Relaxed crystal structures

Co4GaSn3 (R3), relaxed in r2SCAN:
{"group": "R3", "cell": {"a": 6.96, "c": 8.481}, "sites": [["Co", "3a", 0, 0, 0], ["Co", "9b", 0.0229, 0.2568, 0.4889], ["Ga", "3a", 0, 0, 0.7041], ["Sn", "9b", 0.1033, 0.7141, 0.917]]}

CoSn (P213), relaxed in r2SCAN:
{"group": "P2_13", "cell": {"a": 5.029}, "sites": [["Co", "4a", 0.1403, 0.1403, 0.1403], ["Sn", "4a", 0.8393, 0.8393, 0.8393]]}

CoSn (P213), relaxed in PBEsol:
{"group": "P2_13", "cell": {"a": 4.941}, "sites": [["Co", "4a", 0.1431, 0.1431, 0.1431], ["Sn", "4a", 0.8388, 0.8388, 0.8388]]}
